Relaxed structures from a DFT study of a free-standing (110) film of 10 cation layers cut from rock salt (Fm-3m) MgO; 2×2 cell, with 2 HF taken up on each face per 50 Å² cell

They can include metastable forms, forms that only their symmetry keeps from distorting, and reference structures, such as a clean host or a free molecule. Many lattices were held, and may come from another functional. Learned potentials proposed many of the starting structures, and made any amorphous part.

A film (4 F, 4 H, 40 Mg and 40 O atoms), relaxed in r2SCAN+rVV10:
88
Lattice="5.9211 0 0 0 8.3737 0 0 0 29.9" pbc="T T F"
F 0.001 2.094 7.003
F 0.003 6.282 7.004
H 5.069 0.003 7.505
H 0.859 4.19 7.504
O 4.501 0 8.29
Mg 1.388 1.944 8.312
Mg 4.539 2.248 8.313
O 1.428 4.187 8.289
Mg 4.54 6.131 8.313
Mg 1.389 6.434 8.312
O 1.491 0.002 8.426
O 4.438 4.189 8.428
Mg 2.969 0.002 9.705
O 2.964 2.096 9.67
Mg 2.96 4.189 9.705
O 2.965 6.282 9.669
Mg 0.038 0.002 9.802
O 0.004 2.095 9.814
Mg 5.892 4.189 9.802
O 0.005 6.282 9.815
O 4.435 0.002 11.223
Mg 1.489 2.092 11.249
Mg 4.441 2.099 11.249
O 1.495 4.189 11.222
Mg 1.489 6.285 11.249
Mg 4.441 6.279 11.249
O 1.495 0.002 11.285
O 4.435 4.189 11.287
Mg 0.008 0.002 12.735
Mg 2.964 0.002 12.723
O 0.004 2.096 12.733
O 2.965 2.096 12.716
Mg 0.002 4.189 12.735
Mg 2.967 4.189 12.723
O 0.004 6.282 12.736
O 2.965 6.282 12.714
O 1.487 0.002 14.217
O 4.444 0.002 14.208
Mg 1.484 2.094 14.208
Mg 4.447 2.097 14.21
O 1.486 4.189 14.204
O 4.444 4.189 14.221
Mg 1.485 6.284 14.208
Mg 4.446 6.281 14.21
Mg 0.006 0.004 15.693
Mg 2.964 0.001 15.691
O 0.003 2.096 15.684
O 2.967 2.096 15.693
Mg 0.005 4.188 15.693
Mg 2.965 4.191 15.691
O 0.003 6.282 15.697
O 2.967 6.283 15.68
O 1.486 0.002 17.167
O 4.446 0.002 17.184
Mg 1.482 2.095 17.166
Mg 4.447 2.096 17.178
O 1.486 4.189 17.165
O 4.446 4.189 17.187
Mg 1.488 6.283 17.166
Mg 4.445 6.282 17.178
O 5.916 2.096 18.615
O 2.976 6.283 18.614
Mg 0.002 0.006 18.652
Mg 2.97 -0.001 18.651
O 2.976 2.096 18.678
Mg 0.002 4.186 18.652
Mg 2.97 4.192 18.651
O 5.916 6.283 18.679
O 1.486 0.003 20.086
Mg 1.452 2.096 20.099
O 1.486 4.19 20.086
Mg 1.52 6.283 20.099
O 4.447 0.003 20.23
Mg 4.443 2.096 20.195
O 4.447 4.19 20.231
Mg 4.451 6.283 20.196
O 5.92 2.096 21.474
O 2.974 6.283 21.473
Mg 0.103 0.154 21.589
O 2.911 2.097 21.61
Mg 0.102 4.038 21.588
Mg 2.872 4.341 21.587
O 0.063 6.284 21.612
Mg 2.872 8.225 21.587
H 2.343 2.096 22.396
H 0.633 6.283 22.396
F 1.49 0.005 22.897
F 1.488 4.19 22.896

A film (4 F, 4 H, 40 Mg and 40 O atoms), relaxed in r2SCAN+rVV10:
88
Lattice="5.9211 0 0 0 8.3737 0 0 0 30.6" pbc="T T F"
H 5.874 5.51 7.022
O 5.9 6.279 7.595
F 5.912 2.107 7.684
H 5.006 8.35 8.164
O 4.492 0.024 8.984
Mg 1.37 1.955 8.981
Mg 4.533 2.245 8.993
Mg 4.525 6.123 8.992
Mg 1.364 6.464 8.955
O 1.481 0.02 9.11
F 1.467 4.144 9.118
O 4.404 4.181 9.121
O 2.944 6.281 10.341
Mg 2.957 0.006 10.382
O 2.953 2.097 10.36
Mg 2.971 4.188 10.445
Mg 0.031 0.01 10.478
O 0.001 2.112 10.495
Mg 5.879 4.191 10.478
O 0.001 6.275 10.486
O 4.43 0.003 11.902
Mg 1.482 2.094 11.932
Mg 4.436 2.097 11.934
O 1.484 4.193 11.924
Mg 1.481 6.288 11.926
Mg 4.438 6.286 11.933
O 1.485 0.004 11.968
O 4.429 4.194 11.976
Mg 0.002 0.004 13.418
Mg 2.956 0.004 13.405
O 2.96 2.097 13.402
O 5.918 2.096 13.417
Mg 2.958 4.193 13.417
Mg 5.918 4.192 13.42
O 2.96 6.286 13.396
O 5.918 6.287 13.419
O 1.481 0.005 14.9
O 4.438 0.005 14.891
Mg 1.477 2.096 14.893
Mg 4.441 2.099 14.895
O 1.48 4.192 14.892
O 4.438 4.192 14.906
Mg 1.478 6.287 14.892
Mg 4.44 6.284 14.894
Mg 0 0.006 16.376
Mg 2.959 0.003 16.374
O 2.961 2.098 16.378
O 5.918 2.098 16.369
Mg 2.96 4.193 16.376
Mg 5.92 4.19 16.377
O 2.961 6.286 16.363
O 5.919 6.286 16.382
Mg 1.477 2.098 17.85
O 1.48 4.192 17.849
Mg 1.483 6.286 17.85
O 1.48 0.005 17.85
O 4.44 0.005 17.867
Mg 4.442 2.099 17.862
O 4.44 4.192 17.871
Mg 4.439 6.286 17.861
Mg 2.964 0.003 19.334
Mg 5.917 0.009 19.335
O 5.911 2.099 19.299
Mg 2.964 4.196 19.335
Mg 5.917 4.19 19.336
O 2.971 6.286 19.297
O 2.971 2.099 19.361
O 5.911 6.286 19.362
O 1.481 0.006 20.769
Mg 1.447 2.099 20.783
O 1.481 4.193 20.769
Mg 1.515 6.286 20.783
O 4.442 0.006 20.913
Mg 4.438 2.099 20.878
O 4.442 4.193 20.914
Mg 4.446 6.286 20.878
O 5.914 2.1 22.158
O 2.969 6.287 22.156
Mg 0.097 0.158 22.271
O 2.906 2.1 22.293
Mg 0.097 4.041 22.271
Mg 2.867 4.345 22.27
O 0.057 6.287 22.295
Mg 2.867 8.228 22.27
H 2.338 2.1 23.079
H 0.626 6.287 23.079
F 1.484 0.007 23.578
F 1.483 4.193 23.578

A film (4 F, 4 H, 40 Mg and 40 O atoms), relaxed in r2SCAN+rVV10:
88
Lattice="5.9211 0 0 0 8.3737 0 0 0 31.2" pbc="T T F"
H 5.876 5.509 6.99
O 5.901 6.278 7.563
F 5.912 2.107 7.651
H 5.006 8.35 8.131
Mg 1.369 1.956 8.95
Mg 1.365 6.463 8.924
O 4.492 0.024 8.951
Mg 4.533 2.245 8.962
Mg 4.526 6.123 8.961
O 1.481 0.02 9.078
F 1.467 4.143 9.086
O 4.404 4.181 9.089
O 2.953 2.097 10.329
O 2.944 6.281 10.309
Mg 0.031 0.01 10.446
Mg 2.957 0.006 10.351
Mg 2.972 4.187 10.414
Mg 5.879 4.191 10.447
O 0.001 2.112 10.464
O 0.001 6.275 10.455
O 1.485 0.004 11.937
O 4.43 0.003 11.87
Mg 1.482 2.094 11.901
Mg 4.436 2.097 11.903
O 1.484 4.193 11.894
O 4.428 4.194 11.946
Mg 1.481 6.288 11.894
Mg 4.437 6.286 11.902
Mg 0.002 0.004 13.387
Mg 2.956 0.003 13.373
O 2.959 2.097 13.37
O 5.918 2.096 13.386
Mg 2.958 4.193 13.386
Mg 5.918 4.192 13.39
O 2.959 6.286 13.365
O 5.918 6.286 13.388
O 1.48 0.004 14.87
O 4.438 0.004 14.859
Mg 1.477 2.096 14.861
Mg 4.44 2.098 14.862
O 1.479 4.192 14.862
O 4.437 4.192 14.876
Mg 1.478 6.287 14.861
Mg 4.439 6.284 14.864
Mg 0 0.005 16.345
Mg 2.958 0.002 16.343
O 2.96 2.098 16.343
O 5.918 2.098 16.337
Mg 2.959 4.194 16.348
Mg 5.92 4.191 16.348
O 2.961 6.285 16.334
O 5.918 6.285 16.352
O 1.479 0.003 17.821
O 4.441 0.004 17.836
Mg 1.478 2.098 17.818
Mg 4.44 2.099 17.822
O 1.479 4.193 17.821
O 4.441 4.193 17.843
Mg 1.483 6.285 17.821
Mg 4.438 6.284 17.833
Mg 2.965 0.001 19.305
Mg 5.919 0.004 19.304
O 2.967 2.099 19.312
O 5.911 2.101 19.263
Mg 2.963 4.195 19.313
Mg 5.92 4.193 19.307
O 2.968 6.284 19.269
O 5.912 6.284 19.337
O 1.485 0.019 20.742
Mg 1.443 2.098 20.759
Mg 4.456 2.095 20.793
O 1.485 4.182 20.752
Mg 1.514 6.291 20.76
O 4.438 0.004 20.877
O 4.428 4.188 20.898
Mg 4.442 6.287 20.856
F 2.952 2.05 22.118
O 5.889 2.088 22.117
O 2.965 6.301 22.127
Mg 0.098 0.153 22.245
Mg 0.091 4.029 22.247
Mg 2.851 4.371 22.282
O 0.056 6.303 22.256
Mg 2.856 8.237 22.255
H 0.571 6.258 23.076
F 1.479 0.017 23.554
O 1.47 4.18 23.643
H 1.444 3.406 24.21
